Relaxed surfaces of TaTl3Te4 (I-43m)

Miller indices refer to the conventional cell with roughly a = 8.3 Å. A slab's termination, or an adsorbate's site, needn't be the most stable one. Unless it was free, the lattice is the bulk crystal's, which may come from another functional.

A (110) slab (3 Ta, 12 Te and 9 Tl atoms), relaxed in r2SCAN+rVV10:
24
Lattice="7.1768 0 0 -2.3923 6.7664 0 0 0 32.4795" pbc="T T F"
Tl 4.479 1.255 7.943
Te 1.42 2.128 8.243
Ta 2.342 3.43 10.298
Te 4.953 3.369 10.278
Te 1.553 5.909 10.437
Tl -2.21 6.761 10.492
Te 1.552 2.233 12.486
Tl 4.826 1.746 13.255
Tl 0.083 5.128 13.362
Te 3.97 5.578 14.111
Ta 0.035 0.058 16.24
Te 2.646 0.08 16.24
Te -0.847 2.513 16.24
Tl 2.43 3.444 16.24
Te 3.97 5.578 18.369
Tl 0.083 5.128 19.118
Tl 4.826 1.746 19.224
Te 1.552 2.233 19.994
Te 1.553 5.909 22.043
Tl -2.21 6.761 21.988
Ta 2.342 3.43 22.182
Te 4.953 3.369 22.201
Te 1.42 2.128 24.237
Tl 4.479 1.255 24.537

A (100) slab (3 Ta, 12 Te and 9 Tl atoms), relaxed in r2SCAN+rVV10:
24
Lattice="8.2871 0 0 0 8.2871 0 0 0 26.1989" pbc="T T F"
Te 6.755 1.532 7.489
Te 1.532 6.755 7.489
Ta 0 0 8.904
Tl 4.144 0 9
Tl 0 4.144 9
Tl 4.144 4.144 9.187
Te 1.524 1.524 10.42
Te 6.763 6.763 10.42
Te 5.661 2.626 11.617
Te 2.626 5.661 11.617
Tl 0 0 13.099
Tl 4.144 0 13.099
Tl 0 4.144 13.099
Ta 4.144 4.144 13.099
Te 2.626 2.626 14.582
Te 5.661 5.661 14.582
Te 6.763 1.524 15.779
Te 1.524 6.763 15.779
Tl 4.144 4.144 17.012
Tl 4.144 0 17.198
Tl 0 4.144 17.198
Ta 0 0 17.295
Te 1.532 1.532 18.709
Te 6.755 6.755 18.709

A (211) slab (4 Ta, 16 Te and 12 Tl atoms), relaxed in r2SCAN+rVV10 with the first 11 atoms held:
32
Lattice="7.1768 0 0 0 11.7197 0 0 0 29.2003" pbc="T T F"
Tl 0 0 12.525
Ta 0 5.86 12.525
Te 2.608 5.86 12.525
Tl 4.785 2.93 14.216
Tl 4.785 8.79 14.216
Te 1.523 2.13 14.678
Te 1.523 9.59 14.678
Te 6.307 5.86 14.984
Ta 2.392 0 15.908
Te 5.001 0 15.908
Tl 2.392 5.86 15.908
Te 3.965 9.672 7.888
Te 3.943 2.278 8.024
Tl 7.05 8.899 8.064
Ta 4.834 0.111 9.087
Te 0.272 0.081 9.18
Tl 4.478 5.705 9.643
Tl 2.374 2.678 10.783
Tl 2.539 8.99 10.795
Te 6.308 3.717 11.334
Te 6.279 7.978 11.278
Te 3.985 0.022 11.586
Tl 7.073 2.973 17.518
Tl 0.136 8.573 17.572
Te 4.016 8.015 18.032
Te 3.854 3.74 18.149
Te 1.444 11.686 18.339
Tl 4.561 11.193 19.048
Te 0.216 5.782 19.292
Ta 4.783 5.88 19.373
Tl 2.142 3.538 20.844
Te 3.943 5.893 21.793

A (110) slab (4 Ta, 16 Te and 12 Tl atoms), relaxed in r2SCAN+rVV10 with the first 12 atoms held:
32
Lattice="7.1768 0 0 -2.3923 6.7664 0 0 0 38.3393" pbc="T T F"
Ta 0 0 16.24
Te 2.608 0 16.24
Te -0.869 2.459 16.24
Tl 2.392 3.383 16.24
Te 3.915 5.537 18.369
Tl 4.785 1.692 19.17
Tl 0 5.075 19.17
Te 1.523 2.154 19.97
Tl 0 0 22.1
Ta 2.392 3.383 22.1
Te 5.001 3.383 22.1
Te 1.523 5.842 22.1
Tl 4.471 1.223 7.936
Te 1.407 2.089 8.238
Te 4.932 3.327 10.283
Ta 2.32 3.388 10.297
Te 1.529 5.867 10.424
Tl -2.231 6.726 10.483
Te 1.519 2.197 12.486
Tl 4.791 1.705 13.265
Tl 0.044 5.1 13.34
Te 3.931 5.528 14.111
Te 1.538 2.145 24.229
Tl 4.829 1.717 25
Tl 0.007 5.089 25.075
Te 3.911 5.58 25.853
Te -0.864 2.483 27.916
Tl 2.553 3.343 27.856
Ta 7.105 0.005 28.042
Te 0.148 6.71 28.056
Te 3.799 5.472 30.101
Tl -0.313 4.607 30.403
